Relaxed structures from a DFT study of Pb on Si's site at the extrinsic stacking fault on (111) in Si (Fd-3m)

They can include metastable forms, forms that only their symmetry keeps from distorting, and reference structures, such as a clean host or a free molecule. Many lattices were held, and may come from another functional. Learned potentials proposed many of the starting structures, and made any amorphous part.

A periodic cell with the fault and a point defect at one site (1 Pb and 239 Si atoms), relaxed in r2SCAN:
240
Lattice="11.54 -6.6626 0 0 13.3252 0 0 0 31.4439" pbc="T T T"
Si 5.77 -3.332 2.337
Si 9.617 -3.332 2.337
Si -0.001 0 2.338
Si 3.844 0 2.337
Si 7.692 0 2.336
Si 1.922 3.33 2.337
Si 5.768 3.331 2.338
Si 9.617 3.333 2.337
Si -0.001 6.664 2.338
Si 3.846 6.663 2.336
Si 7.694 6.663 2.337
Si 1.922 9.995 2.337
Si 7.694 -4.442 3.121
Si 1.922 -1.11 3.123
Si 5.768 -1.11 3.118
Si 9.616 -1.111 3.118
Si -0.001 2.221 3.123
Si 3.845 2.221 3.122
Si 7.694 2.222 3.118
Si 1.923 5.551 3.118
Si 5.77 5.553 3.118
Si 9.617 5.553 3.123
Si -0.001 8.885 3.122
Si 3.845 8.884 3.118
Si 7.694 -4.443 5.475
Si 1.922 -1.11 5.477
Si 5.768 -1.109 5.47
Si 9.616 -1.112 5.47
Si -0.001 2.22 5.477
Si 3.844 2.22 5.476
Si 7.694 2.221 5.47
Si 1.923 5.55 5.47
Si 5.771 5.553 5.47
Si 9.616 5.552 5.476
Si -0.001 8.885 5.476
Si 3.844 8.884 5.47
Si 9.617 -5.553 6.263
Si 3.847 -2.221 6.257
Si 7.69 -2.22 6.252
Si 1.921 1.109 6.263
Si 5.772 1.112 6.252
Si 9.616 1.107 6.252
Si -0.001 4.442 6.256
Si 3.849 4.443 6.252
Si 7.692 4.441 6.256
Si 1.923 7.77 6.252
Si 5.767 7.775 6.252
Si -0.001 11.106 6.263
Si 9.617 -5.553 8.618
Si 3.847 -2.222 8.61
Si 7.687 -2.218 8.604
Si 1.921 1.109 8.619
Si 5.775 1.113 8.604
Si 9.616 1.104 8.604
Si -0.001 4.443 8.61
Si 3.851 4.444 8.604
Si 7.691 4.441 8.61
Si 1.922 7.766 8.604
Si 5.764 7.776 8.603
Si -0.001 11.105 8.619
Si 5.77 -3.332 9.396
Si 9.609 -3.326 9.383
Si -0.001 0 9.418
Si 3.855 0.003 9.384
Si 7.693 0 9.393
Si 1.93 3.337 9.384
Si 5.769 3.331 9.396
Si 9.614 3.322 9.384
Si 0 6.662 9.396
Si 3.846 6.662 9.393
Si 7.684 6.666 9.383
Si 1.924 9.984 9.384
Si 9.607 -3.32 11.731
Si 3.862 0.001 11.732
Si 7.693 0 11.747
Si 1.933 3.342 11.731
Si 9.611 3.317 11.732
Si 3.846 6.662 11.747
Si 7.677 6.664 11.731
Si 1.929 9.979 11.731
Si 5.772 -3.333 11.751
Si 0 -0.001 11.779
Si 5.767 3.329 11.751
Si 0 6.665 11.751
Si 7.697 -4.444 12.534
Si 1.951 -1.128 12.499
Si 5.776 -1.113 12.541
Si 9.615 -1.105 12.541
Si 3.843 2.218 12.535
Si 7.689 2.217 12.541
Si 0 2.253 12.498
Si 5.764 5.55 12.541
Si 9.588 5.536 12.498
Si 1.924 5.557 12.541
Si 0 8.887 12.535
Si 3.851 8.879 12.541
Si 2.103 -1.214 14.843
Si 0 2.427 14.843
Si 9.438 5.449 14.843
Si 7.698 -4.445 14.91
Si 5.804 -1.118 14.918
Si 9.607 -1.079 14.918
Si 3.842 2.217 14.911
Si 7.671 2.196 14.918
Si 5.738 5.544 14.917
Si 1.934 5.584 14.917
Si 0 8.888 14.911
Si 3.87 8.858 14.918
Si 5.777 -3.335 15.705
Si 9.594 -3.286 15.705
Pb 0 0 15.712
Si 3.899 -0.004 15.705
Si 7.694 0 15.712
Si 5.763 3.327 15.705
Si 9.588 3.288 15.705
Si 1.946 3.377 15.705
Si 0.001 6.669 15.705
Si 3.847 6.662 15.712
Si 7.642 6.659 15.705
Si 1.952 9.95 15.705
Si 5.775 -3.334 18.059
Si 9.622 -3.33 18.062
Si 3.848 -0.005 18.062
Si 7.695 0 18.063
Si 1.92 3.333 18.062
Si 5.767 3.329 18.06
Si 9.614 3.334 18.062
Si 0.002 6.667 18.059
Si 3.848 6.662 18.063
Si 7.695 6.658 18.062
Si 1.929 9.997 18.062
Si 0 0 18.282
Si 9.592 -5.537 18.898
Si 3.852 -2.223 18.853
Si 7.697 -2.221 18.851
Si 1.95 1.125 18.898
Si 5.77 1.108 18.851
Si 9.617 1.113 18.851
Si 0.001 4.446 18.853
Si 3.845 4.441 18.851
Si 7.69 4.439 18.853
Si 1.926 7.775 18.85
Si 5.773 7.771 18.85
Si 0.001 11.074 18.898
Si 3.846 -2.22 21.229
Si 7.693 -2.22 21.226
Si 5.773 1.111 21.226
Si 9.619 1.109 21.226
Si 0.002 4.44 21.228
Si 3.85 4.443 21.226
Si 7.697 4.443 21.228
Si 1.925 7.772 21.226
Si 5.77 7.774 21.226
Si 9.6 -5.542 21.262
Si 1.943 1.121 21.262
Si 0.001 11.084 21.262
Si 5.77 -3.33 22.015
Si 9.615 -3.32 22.03
Si 0.001 0 22.014
Si 3.859 -0.002 22.03
Si 7.695 0 22.015
Si 1.928 3.342 22.03
Si 5.773 3.332 22.015
Si 9.611 3.324 22.03
Si 0.002 6.661 22.015
Si 3.848 6.663 22.014
Si 7.684 6.66 22.03
Si 1.932 9.986 22.03
Si 5.772 -3.331 24.369
Si 9.618 -3.325 24.378
Si 0.001 0 24.368
Si 3.853 -0.003 24.379
Si 7.695 0 24.369
Si 1.925 3.337 24.379
Si 5.771 3.331 24.369
Si 9.613 3.329 24.379
Si 0.002 6.664 24.369
Si 3.848 6.663 24.368
Si 7.69 6.66 24.378
Si 1.93 9.991 24.378
Si 7.694 -4.441 25.153
Si 1.925 -1.11 25.154
Si 5.775 -1.112 25.157
Si 9.619 -1.105 25.157
Si 0.001 2.222 25.153
Si 3.849 2.222 25.154
Si 7.691 2.219 25.157
Si 1.925 5.557 25.157
Si 5.768 5.55 25.157
Si 9.618 5.552 25.153
Si 0.002 8.883 25.154
Si 3.852 8.882 25.157
Si 7.694 -4.441 27.507
Si 1.924 -1.11 27.507
Si 5.773 -1.111 27.51
Si 9.618 -1.107 27.51
Si 0.001 2.222 27.507
Si 3.847 2.221 27.508
Si 7.692 2.22 27.51
Si 1.924 5.555 27.51
Si 5.768 5.551 27.51
Si 9.617 5.553 27.507
Si 0.001 8.884 27.508
Si 3.85 8.883 27.51
Si 9.618 -5.552 28.29
Si 3.848 -2.221 28.291
Si 7.696 -2.221 28.292
Si 1.924 1.111 28.29
Si 5.77 1.11 28.293
Si 9.617 1.113 28.293
Si 0.001 4.443 28.29
Si 3.846 4.442 28.292
Si 7.694 4.442 28.29
Si 1.925 7.775 28.292
Si 5.772 7.772 28.292
Si 0.001 11.105 28.29
Si 9.617 -5.552 30.643
Si 3.847 -2.221 30.644
Si 7.694 -2.221 30.645
Si 1.923 1.111 30.644
Si 5.769 1.11 30.646
Si 9.616 1.112 30.646
Si 0 4.443 30.644
Si 3.845 4.442 30.645
Si 7.693 4.442 30.644
Si 1.923 7.775 30.645
Si 5.771 7.773 30.645
Si 0 11.105 30.644
Si 5.77 -3.331 31.428
Si 9.617 -3.332 31.428
Si 0 0.001 31.428
Si 3.845 0 31.428
Si 7.693 0 31.427
Si 1.922 3.331 31.428
Si 5.77 3.332 31.428
Si 9.617 3.333 31.428
Si 0 6.664 31.428
Si 3.847 6.663 31.427
Si 7.694 6.663 31.428
Si 1.923 9.996 31.428

A periodic cell with the fault and a point defect at one site (1 Pb and 239 Si atoms), relaxed in r2SCAN:
240
Lattice="11.54 -6.6626 0 0 13.3252 0 0 0 31.4439" pbc="T T T"
Si 5.77 -3.333 2.336
Si 9.616 -3.331 2.336
Si 0.002 0.001 2.332
Si 3.847 0 2.336
Si 7.691 0.001 2.332
Si 1.923 3.331 2.336
Si 5.77 3.331 2.336
Si 9.618 3.332 2.336
Si -0.001 6.663 2.336
Si 3.847 6.66 2.332
Si 7.694 6.663 2.336
Si 1.923 9.993 2.336
Si 7.694 -4.442 3.121
Si 1.923 -1.111 3.118
Si 5.771 -1.111 3.118
Si 9.613 -1.108 3.115
Si 0 2.221 3.118
Si 3.847 2.221 3.12
Si 7.694 2.221 3.118
Si 1.923 5.552 3.118
Si 5.77 5.553 3.118
Si 9.621 5.554 3.115
Si 0 8.883 3.121
Si 3.847 8.879 3.115
Si 7.693 -4.442 5.476
Si 11.539 -4.441 5.472
Si 5.77 -1.112 5.472
Si 9.61 -1.107 5.467
Si 3.847 2.221 5.475
Si 7.695 2.221 5.472
Si 1.922 5.553 5.472
Si 5.771 5.553 5.472
Si 9.623 5.556 5.467
Si 0 8.883 5.476
Si 3.847 8.875 5.467
Si 1.923 12.213 5.472
Si 11.532 -2.216 6.243
Si 7.702 4.446 6.243
Si 3.847 11.095 6.243
Si 9.618 -5.552 6.259
Si 7.692 -2.221 6.259
Si 1.922 1.109 6.255
Si 5.772 1.109 6.255
Si 9.616 1.111 6.259
Si 3.847 4.443 6.255
Si 1.923 7.772 6.259
Si 5.77 7.772 6.259
Si 0.001 11.105 6.259
Si 9.618 -5.551 8.615
Si 7.691 -2.221 8.615
Si 11.525 -2.213 8.591
Si 1.922 1.109 8.608
Si 5.772 1.109 8.608
Si 9.615 1.112 8.615
Si 3.847 4.443 8.608
Si 7.708 4.45 8.591
Si 1.923 7.77 8.615
Si 5.771 7.77 8.615
Si 0.002 11.105 8.615
Si 3.847 11.086 8.591
Si 9.615 -3.33 9.397
Si 0.001 0 9.401
Si 3.847 -0.024 9.364
Si 7.692 0 9.401
Si 11.538 0 9.397
Si 1.903 3.343 9.364
Si 5.79 3.343 9.364
Si 9.619 3.333 9.397
Si 3.847 6.661 9.401
Si 7.696 6.663 9.397
Si 1.924 9.991 9.397
Si 5.769 9.991 9.397
Si 3.847 -0.031 11.706
Si 1.897 3.346 11.706
Si 5.796 3.346 11.706
Si 9.617 -3.331 11.752
Si 0 0 11.757
Si 7.693 0 11.757
Si 9.616 3.332 11.752
Si -0.001 6.662 11.752
Si 3.847 6.662 11.757
Si 7.694 6.661 11.752
Si 1.924 9.993 11.752
Si 5.769 9.993 11.752
Si 3.847 2.221 12.316
Si 7.694 -4.442 12.542
Si 1.925 -1.112 12.543
Si 5.769 -1.113 12.543
Si 9.616 -1.111 12.545
Si 0 2.223 12.543
Si 7.694 2.223 12.544
Si 1.921 5.551 12.543
Si 5.772 5.551 12.543
Si 9.618 5.552 12.545
Si 0 8.883 12.542
Si 3.847 8.882 12.545
Si 7.694 -4.442 14.918
Si 11.486 -4.436 14.921
Si 5.792 -1.16 14.92
Si 9.609 -1.106 14.92
Pb 3.847 2.22 14.907
Si 7.747 2.227 14.921
Si 1.891 5.595 14.92
Si 5.803 5.595 14.921
Si 9.625 5.557 14.92
Si 0 8.883 14.918
Si 3.847 8.874 14.92
Si 1.902 12.165 14.921
Si 9.583 -3.322 15.713
Si 0.006 0.003 15.713
Si 7.688 0.003 15.712
Si 11.515 0.023 15.712
Si 9.65 3.341 15.712
Si 3.847 6.655 15.712
Si 7.719 6.686 15.712
Si 1.916 9.96 15.713
Si 5.777 9.96 15.712
Si 3.847 -0.205 15.777
Si 1.746 3.433 15.777
Si 5.947 3.433 15.777
Si 9.613 -3.329 18.067
Si 3.847 -0.033 18.102
Si 7.697 -0.002 18.065
Si 11.536 0.002 18.067
Si 1.896 3.348 18.102
Si 5.799 3.348 18.102
Si 9.621 3.334 18.067
Si 3.847 6.666 18.065
Si 7.698 6.664 18.067
Si 11.538 6.661 18.065
Si 1.924 9.989 18.067
Si 5.77 9.989 18.067
Si 1.921 1.108 18.848
Si 5.774 1.108 18.847
Si 3.847 4.445 18.848
Si 9.617 -5.549 18.855
Si 7.69 -2.223 18.855
Si 11.52 -2.21 18.885
Si 9.617 1.114 18.855
Si 7.714 4.453 18.885
Si 1.921 7.77 18.855
Si 5.774 7.771 18.855
Si 0.004 11.102 18.855
Si 3.847 11.081 18.885
Si 9.619 -5.55 21.229
Si 7.691 -2.221 21.229
Si 11.529 -2.214 21.25
Si 1.924 1.11 21.224
Si 5.771 1.11 21.224
Si 9.615 1.113 21.229
Si 3.847 4.442 21.224
Si 7.705 4.448 21.25
Si 1.922 7.77 21.229
Si 5.772 7.77 21.229
Si 0.003 11.104 21.229
Si 3.847 11.091 21.25
Si 9.61 -3.332 22.025
Si 0.002 0 22.015
Si 3.847 -0.002 22.013
Si 7.693 0 22.015
Si 11.538 0.006 22.025
Si 1.922 3.332 22.013
Si 5.773 3.332 22.013
Si 9.624 3.331 22.025
Si 3.847 6.661 22.015
Si 7.697 6.669 22.025
Si 1.92 9.988 22.025
Si 5.774 9.988 22.025
Si 5.772 -3.334 24.375
Si 9.614 -3.333 24.375
Si 0.001 0 24.368
Si 3.847 0 24.366
Si 7.693 0 24.368
Si 1.924 3.331 24.366
Si 5.77 3.331 24.366
Si 9.62 3.33 24.375
Si -0.001 6.665 24.375
Si 3.847 6.662 24.368
Si 7.694 6.666 24.375
Si 1.921 9.991 24.375
Si 3.847 2.221 25.15
Si 7.694 -4.442 25.162
Si 1.924 -1.111 25.151
Si 5.77 -1.111 25.151
Si 9.616 -1.11 25.153
Si 0.001 2.221 25.151
Si 7.693 2.221 25.151
Si 1.924 5.551 25.151
Si 5.771 5.552 25.151
Si 9.618 5.553 25.153
Si 0 8.883 25.161
Si 3.847 8.882 25.153
Si 7.693 -4.442 27.512
Si 1.924 -1.11 27.505
Si 5.77 -1.11 27.505
Si 9.616 -1.11 27.507
Si 0.001 2.221 27.505
Si 3.847 2.22 27.503
Si 7.693 2.221 27.505
Si 1.924 5.551 27.505
Si 5.77 5.551 27.505
Si 9.617 5.552 27.506
Si 0 8.883 27.512
Si 3.847 8.882 27.506
Si 9.618 -5.552 28.29
Si 3.847 -2.221 28.289
Si 7.693 -2.22 28.29
Si 1.924 1.111 28.288
Si 5.77 1.111 28.287
Si 9.616 1.11 28.29
Si 0 4.442 28.289
Si 3.847 4.441 28.287
Si 7.694 4.442 28.288
Si 1.924 7.772 28.29
Si 5.77 7.772 28.29
Si 0.001 11.105 28.29
Si 9.618 -5.552 30.643
Si 3.847 -2.221 30.643
Si 7.693 -2.221 30.643
Si 1.924 1.111 30.641
Si 5.769 1.111 30.641
Si 9.616 1.11 30.643
Si 0 4.442 30.643
Si 3.847 4.44 30.641
Si 7.694 4.442 30.643
Si 1.924 7.772 30.643
Si 5.77 7.772 30.643
Si 0.001 11.105 30.643
Si 5.77 -3.332 31.426
Si 9.616 -3.331 31.426
Si 0.002 0.001 31.424
Si 3.847 0 31.426
Si 7.692 0.001 31.424
Si 1.924 3.331 31.426
Si 5.77 3.331 31.426
Si 9.617 3.331 31.426
Si 0 6.663 31.426
Si 3.847 6.661 31.424
Si 7.694 6.663 31.426
Si 1.924 9.993 31.426

A periodic cell with the fault and a point defect at one site (1 Pb and 239 Si atoms), relaxed in r2SCAN:
240
Lattice="11.54 -6.6626 0 0 13.3252 0 0 0 31.4439" pbc="T T T"
Si 5.77 -3.332 2.335
Si 9.616 -3.331 2.335
Si 0.003 0.002 2.328
Si 3.846 0 2.335
Si 7.69 0.002 2.329
Si 1.924 3.331 2.335
Si 5.769 3.331 2.336
Si 9.617 3.331 2.335
Si -0.001 6.663 2.335
Si 3.846 6.659 2.329
Si 7.693 6.663 2.335
Si 1.923 9.993 2.335
Si 7.693 -4.442 3.119
Si 1.923 -1.11 3.117
Si 5.77 -1.11 3.117
Si 9.611 -1.108 3.11
Si 0 2.22 3.117
Si 3.847 2.221 3.121
Si 7.693 2.22 3.117
Si 1.924 5.552 3.117
Si 5.769 5.552 3.117
Si 9.622 5.555 3.11
Si 0 8.883 3.119
Si 3.847 8.877 3.11
Si 7.693 -4.442 5.474
Si 1.924 -1.111 5.471
Si 5.769 -1.111 5.471
Si 9.606 -1.105 5.461
Si 0 2.222 5.471
Si 3.847 2.22 5.477
Si 7.693 2.221 5.472
Si 1.922 5.551 5.471
Si 5.771 5.551 5.471
Si 9.627 5.558 5.461
Si 0 8.883 5.474
Si 3.847 8.871 5.461
Si 11.527 -2.213 6.236
Si 7.706 4.449 6.236
Si 3.847 11.089 6.235
Si 9.618 -5.551 6.256
Si 7.691 -2.221 6.256
Si 1.923 1.11 6.261
Si 5.77 1.11 6.261
Si 9.615 1.112 6.256
Si 3.847 4.442 6.261
Si 1.923 7.77 6.256
Si 5.771 7.77 6.256
Si 0.002 11.105 6.256
Si 9.618 -5.55 8.612
Si 7.69 -2.222 8.612
Si 11.52 -2.21 8.582
Si 1.92 1.108 8.618
Si 5.773 1.108 8.618
Si 9.616 1.113 8.612
Si 3.847 4.445 8.618
Si 7.713 4.453 8.581
Si 1.921 7.77 8.612
Si 5.772 7.77 8.612
Si 0.003 11.103 8.612
Si 3.846 11.08 8.581
Si 9.613 -3.329 9.397
Si 3.847 -0.034 9.36
Si 7.696 -0.002 9.4
Si 11.536 0.002 9.397
Si 1.895 3.347 9.36
Si 5.799 3.347 9.36
Si 9.621 3.333 9.397
Si 3.847 6.665 9.4
Si 7.698 6.664 9.397
Si 11.538 6.661 9.4
Si 1.923 9.989 9.397
Si 5.77 9.989 9.397
Si 3.846 -0.207 11.687
Si 1.745 3.434 11.686
Si 5.948 3.433 11.686
Si 9.583 -3.322 11.753
Si 0.006 0.003 11.754
Si 7.687 0.003 11.754
Si 11.515 0.022 11.753
Si 9.65 3.341 11.753
Si 3.847 6.655 11.754
Si 7.719 6.685 11.753
Si 1.915 9.959 11.753
Si 5.777 9.96 11.753
Si 7.693 -4.442 12.548
Si 11.486 -4.436 12.545
Si 5.791 -1.161 12.546
Si 9.609 -1.107 12.546
Si 7.747 2.227 12.545
Si 1.891 5.595 12.546
Si 5.803 5.595 12.545
Si 9.625 5.556 12.546
Si 0 8.883 12.548
Si 3.846 8.874 12.546
Si 1.902 12.164 12.545
Pb 3.846 2.22 12.554
Si 7.693 -4.443 14.924
Si 5.769 -1.113 14.923
Si 9.616 -1.111 14.921
Si -0.001 2.222 14.922
Si 7.694 2.222 14.922
Si 1.921 5.551 14.922
Si 5.772 5.551 14.922
Si 9.617 5.552 14.921
Si 0 8.883 14.924
Si 3.847 8.882 14.921
Si 1.925 12.213 14.922
Si 3.847 2.22 15.145
Si 9.617 -3.331 15.713
Si 0 -0.001 15.709
Si 7.693 -0.001 15.709
Si 11.539 -0.001 15.713
Si 9.616 3.332 15.713
Si 3.847 6.662 15.709
Si 7.694 6.661 15.714
Si 1.924 9.993 15.713
Si 5.769 9.992 15.714
Si 3.847 -0.03 15.757
Si 1.898 3.345 15.757
Si 5.795 3.345 15.757
Si 9.615 -3.33 18.067
Si 0.001 0 18.063
Si 3.847 -0.024 18.097
Si 7.693 0 18.063
Si 11.537 0 18.067
Si 1.904 3.342 18.097
Si 5.79 3.342 18.096
Si 9.619 3.333 18.067
Si 3.847 6.661 18.063
Si 7.696 6.662 18.067
Si 1.925 9.991 18.067
Si 5.769 9.99 18.067
Si 9.618 -5.551 18.852
Si 7.691 -2.222 18.852
Si 11.525 -2.213 18.875
Si 1.922 1.109 18.857
Si 5.771 1.109 18.857
Si 9.615 1.112 18.852
Si 3.847 4.442 18.857
Si 7.708 4.449 18.875
Si 1.922 7.77 18.852
Si 5.771 7.77 18.852
Si 0.003 11.103 18.852
Si 3.847 11.087 18.875
Si 9.618 -5.552 21.226
Si 7.692 -2.222 21.226
Si 11.533 -2.218 21.242
Si 1.922 1.109 21.23
Si 5.771 1.109 21.23
Si 9.616 1.111 21.226
Si 3.847 4.442 21.23
Si 7.7 4.445 21.242
Si 1.923 7.771 21.226
Si 5.771 7.771 21.226
Si 0.001 11.104 21.226
Si 3.847 11.095 21.242
Si 9.612 -3.333 22.02
Si 3.847 -0.002 22.016
Si 7.694 -0.001 22.016
Si 11.539 0.003 22.019
Si 1.922 3.331 22.016
Si 5.772 3.331 22.015
Si 9.621 3.33 22.02
Si 3.847 6.663 22.016
Si 7.695 6.666 22.02
Si 1.921 9.99 22.02
Si 5.773 9.99 22.02
Si -0.001 13.324 22.016
Si 5.772 -3.334 24.371
Si 9.614 -3.333 24.371
Si 3.847 -0.001 24.367
Si 7.694 -0.001 24.368
Si 1.923 3.331 24.367
Si 5.77 3.331 24.367
Si 9.619 3.33 24.371
Si -0.001 6.664 24.371
Si 3.847 6.662 24.368
Si 7.694 6.664 24.371
Si 1.921 9.992 24.371
Si -0.001 13.324 24.368
Si 3.847 2.22 25.149
Si 7.693 -4.442 25.156
Si 1.923 -1.112 25.15
Si 5.77 -1.111 25.15
Si 9.617 -1.111 25.151
Si 0 2.22 25.15
Si 7.694 2.22 25.15
Si 1.923 5.552 25.15
Si 5.77 5.552 25.15
Si 9.617 5.551 25.151
Si 0 8.883 25.156
Si 3.847 8.883 25.151
Si 7.693 -4.442 27.507
Si 1.923 -1.111 27.504
Si 5.77 -1.111 27.504
Si 9.616 -1.111 27.505
Si 0 2.22 27.504
Si 3.847 2.22 27.502
Si 7.693 2.22 27.504
Si 1.923 5.552 27.504
Si 5.77 5.552 27.504
Si 9.616 5.552 27.505
Si 0 8.883 27.507
Si 3.846 8.883 27.505
Si 9.617 -5.553 28.288
Si 3.847 -2.221 28.288
Si 7.693 -2.221 28.288
Si 1.924 1.11 28.286
Si 5.769 1.11 28.286
Si 9.616 1.11 28.288
Si 0 4.441 28.288
Si 3.847 4.44 28.286
Si 7.693 4.441 28.288
Si 1.923 7.772 28.288
Si 5.77 7.772 28.288
Si 0 11.104 28.288
Si 9.617 -5.552 30.641
Si 3.847 -2.221 30.642
Si 7.693 -2.221 30.641
Si 1.925 1.111 30.639
Si 5.768 1.111 30.639
Si 9.616 1.11 30.641
Si 0 4.441 30.642
Si 3.846 4.44 30.639
Si 7.693 4.441 30.642
Si 1.923 7.773 30.641
Si 5.77 7.773 30.641
Si 0 11.104 30.641
Si 5.77 -3.331 31.425
Si 9.617 -3.332 31.425
Si 0.002 0.001 31.421
Si 3.847 0 31.425
Si 7.691 0.001 31.421
Si 1.924 3.331 31.425
Si 5.769 3.331 31.425
Si 9.617 3.331 31.425
Si 0 6.663 31.425
Si 3.847 6.66 31.421
Si 7.693 6.663 31.425
Si 1.923 9.994 31.425

A periodic cell with the fault and a point defect at one site (1 Pb and 239 Si atoms), relaxed in r2SCAN:
240
Lattice="11.54 -6.6626 0 0 13.3252 0 0 0 31.4439" pbc="T T T"
Si 5.764 -3.328 2.325
Si 9.616 -3.331 2.331
Si 0 -0.001 2.336
Si 3.848 -0.001 2.331
Si 7.694 -0.001 2.334
Si 1.924 3.332 2.331
Si 5.777 3.334 2.325
Si 9.616 3.329 2.331
Si 0 6.655 2.325
Si 3.847 6.662 2.334
Si 7.692 6.662 2.331
Si 1.924 9.992 2.331
Si 7.686 -4.438 3.101
Si 1.925 -1.112 3.116
Si 5.77 -1.111 3.118
Si 9.617 -1.111 3.118
Si 0 2.222 3.116
Si 3.855 2.225 3.101
Si 7.694 2.22 3.118
Si 1.924 5.551 3.118
Si 5.771 5.552 3.118
Si 9.615 5.551 3.116
Si 0 8.874 3.101
Si 3.847 8.883 3.118
Si 7.679 -4.434 5.449
Si 3.862 2.229 5.449
Si 0 8.866 5.449
Si 1.926 -1.112 5.47
Si 5.77 -1.11 5.474
Si 9.616 -1.112 5.474
Si 0 2.223 5.47
Si 7.695 2.22 5.474
Si 1.925 5.551 5.474
Si 5.771 5.553 5.474
Si 9.615 5.55 5.47
Si 3.846 8.882 5.474
Si 9.596 -5.541 6.225
Si 1.945 1.122 6.225
Si 0 11.079 6.225
Si 3.848 -2.222 6.259
Si 7.693 -2.222 6.256
Si 5.771 1.111 6.256
Si 9.618 1.109 6.256
Si 0.001 4.442 6.259
Si 3.848 4.441 6.256
Si 7.693 4.44 6.259
Si 1.923 7.772 6.256
Si 5.77 7.774 6.256
Si 9.588 -5.536 8.569
Si 3.852 -2.225 8.616
Si 7.696 -2.223 8.614
Si 1.952 1.126 8.568
Si 5.768 1.109 8.614
Si 9.617 1.112 8.614
Si 0 4.447 8.616
Si 3.845 4.439 8.614
Si 7.688 4.438 8.616
Si 1.923 7.775 8.614
Si 5.773 7.771 8.614
Si 0 11.071 8.569
Si 0 -0.001 9.169
Si 5.775 -3.335 9.405
Si 9.621 -3.329 9.403
Si 3.847 -0.006 9.403
Si 7.694 -0.001 9.397
Si 1.919 3.334 9.403
Si 5.766 3.328 9.405
Si 9.612 3.333 9.403
Si 0 6.667 9.405
Si 3.847 6.662 9.397
Si 7.693 6.657 9.403
Si 1.928 9.996 9.403
Pb 0 0 11.742
Si 5.777 -3.336 11.761
Si 9.594 -3.286 11.761
Si 3.898 -0.005 11.761
Si 7.693 -0.001 11.751
Si 5.762 3.326 11.761
Si 9.587 3.288 11.761
Si 1.945 3.377 11.761
Si 0 6.67 11.761
Si 3.847 6.662 11.751
Si 7.642 6.658 11.761
Si 1.952 9.951 11.761
Si 5.803 -1.118 12.549
Si 9.607 -1.079 12.548
Si 7.67 2.195 12.548
Si 5.737 5.544 12.548
Si 1.934 5.584 12.548
Si 3.869 8.858 12.548
Si 7.698 -4.446 12.557
Si 2.1 -1.213 12.624
Si 3.841 2.217 12.557
Si 0 2.425 12.624
Si 9.44 5.45 12.624
Si 0 8.889 12.557
Si 7.696 -4.444 14.932
Si 5.776 -1.112 14.925
Si 9.615 -1.105 14.925
Si 3.844 2.219 14.932
Si 7.689 2.216 14.925
Si 1.925 5.558 14.925
Si 5.764 5.55 14.925
Si 0 8.887 14.932
Si 3.851 8.879 14.925
Si 1.951 -1.127 14.968
Si 0 2.252 14.968
Si 9.589 5.536 14.968
Si 5.772 -3.333 15.715
Si 9.607 -3.32 15.733
Si 0 -0.001 15.689
Si 3.862 0.002 15.733
Si 7.693 -0.001 15.719
Si 1.933 3.343 15.733
Si 5.768 3.33 15.715
Si 9.611 3.316 15.733
Si 0 6.664 15.714
Si 3.846 6.662 15.719
Si 7.678 6.664 15.733
Si 1.929 9.979 15.733
Si 0 0 18.048
Si 5.769 -3.331 18.067
Si 9.61 -3.326 18.079
Si 3.855 0.003 18.079
Si 7.693 0 18.071
Si 1.93 3.337 18.079
Si 5.771 3.332 18.067
Si 9.615 3.322 18.079
Si 0 6.661 18.067
Si 3.847 6.662 18.071
Si 7.685 6.666 18.079
Si 1.925 9.985 18.079
Si 9.617 -5.553 18.848
Si 1.923 1.11 18.848
Si 0 11.105 18.848
Si 3.847 -2.222 18.856
Si 7.687 -2.219 18.862
Si 5.775 1.114 18.862
Si 9.617 1.104 18.862
Si 0 4.442 18.856
Si 3.852 4.444 18.862
Si 7.693 4.441 18.856
Si 1.922 7.766 18.862
Si 5.765 7.776 18.862
Si 9.617 -5.553 21.223
Si 3.847 -2.221 21.229
Si 7.69 -2.22 21.233
Si 1.922 1.11 21.223
Si 5.772 1.112 21.233
Si 9.617 1.107 21.232
Si 0 4.442 21.229
Si 3.849 4.442 21.233
Si 7.693 4.441 21.229
Si 1.923 7.77 21.232
Si 5.768 7.775 21.233
Si 0 11.105 21.223
Si 5.769 -3.331 22.019
Si 9.616 -3.332 22.013
Si 0 0 22.012
Si 3.846 0.001 22.013
Si 7.693 0 22.02
Si 1.924 3.33 22.013
Si 5.771 3.332 22.019
Si 9.618 3.331 22.013
Si 0 6.661 22.019
Si 3.847 6.662 22.02
Si 7.694 6.663 22.013
Si 1.923 9.994 22.013
Si 5.769 -3.331 24.37
Si 9.616 -3.333 24.365
Si 0 0 24.363
Si 3.846 0 24.365
Si 7.693 0 24.37
Si 1.923 3.33 24.365
Si 5.771 3.331 24.37
Si 9.617 3.331 24.365
Si 0 6.662 24.37
Si 3.846 6.662 24.37
Si 7.694 6.663 24.365
Si 1.922 9.994 24.365
Si 7.693 -4.442 25.149
Si 1.923 -1.11 25.147
Si 5.769 -1.11 25.15
Si 9.616 -1.112 25.15
Si 0 2.22 25.147
Si 3.847 2.221 25.149
Si 7.694 2.221 25.15
Si 1.924 5.551 25.15
Si 5.771 5.553 25.15
Si 9.617 5.552 25.147
Si 0 8.883 25.149
Si 3.845 8.884 25.15
Si 7.693 -4.442 27.503
Si 1.922 -1.11 27.501
Si 5.769 -1.11 27.502
Si 9.616 -1.112 27.502
Si 0 2.219 27.501
Si 3.846 2.22 27.503
Si 7.694 2.221 27.502
Si 1.924 5.551 27.502
Si 5.771 5.552 27.502
Si 9.618 5.552 27.501
Si 0 8.883 27.503
Si 3.846 8.883 27.502
Si 9.617 -5.553 28.286
Si 3.845 -2.22 28.282
Si 7.693 -2.221 28.285
Si 1.923 1.11 28.286
Si 5.771 1.11 28.285
Si 9.617 1.109 28.285
Si 0 4.44 28.282
Si 3.847 4.442 28.285
Si 7.695 4.442 28.282
Si 1.923 7.772 28.285
Si 5.77 7.773 28.285
Si 0 11.104 28.286
Si 9.617 -5.553 30.64
Si 3.845 -2.22 30.634
Si 7.693 -2.221 30.639
Si 1.923 1.11 30.64
Si 5.771 1.11 30.639
Si 9.617 1.109 30.639
Si 0 4.439 30.634
Si 3.848 4.442 30.639
Si 7.696 4.442 30.634
Si 1.924 7.772 30.639
Si 5.769 7.773 30.639
Si 0 11.104 30.64
Si 5.766 -3.33 31.417
Si 9.617 -3.331 31.421
Si 0 0 31.425
Si 3.847 -0.001 31.421
Si 7.694 0 31.424
Si 1.924 3.331 31.421
Si 5.774 3.333 31.417
Si 9.617 3.331 31.421
Si 0 6.658 31.417
Si 3.847 6.662 31.424
Si 7.693 6.662 31.421
Si 1.924 9.993 31.421
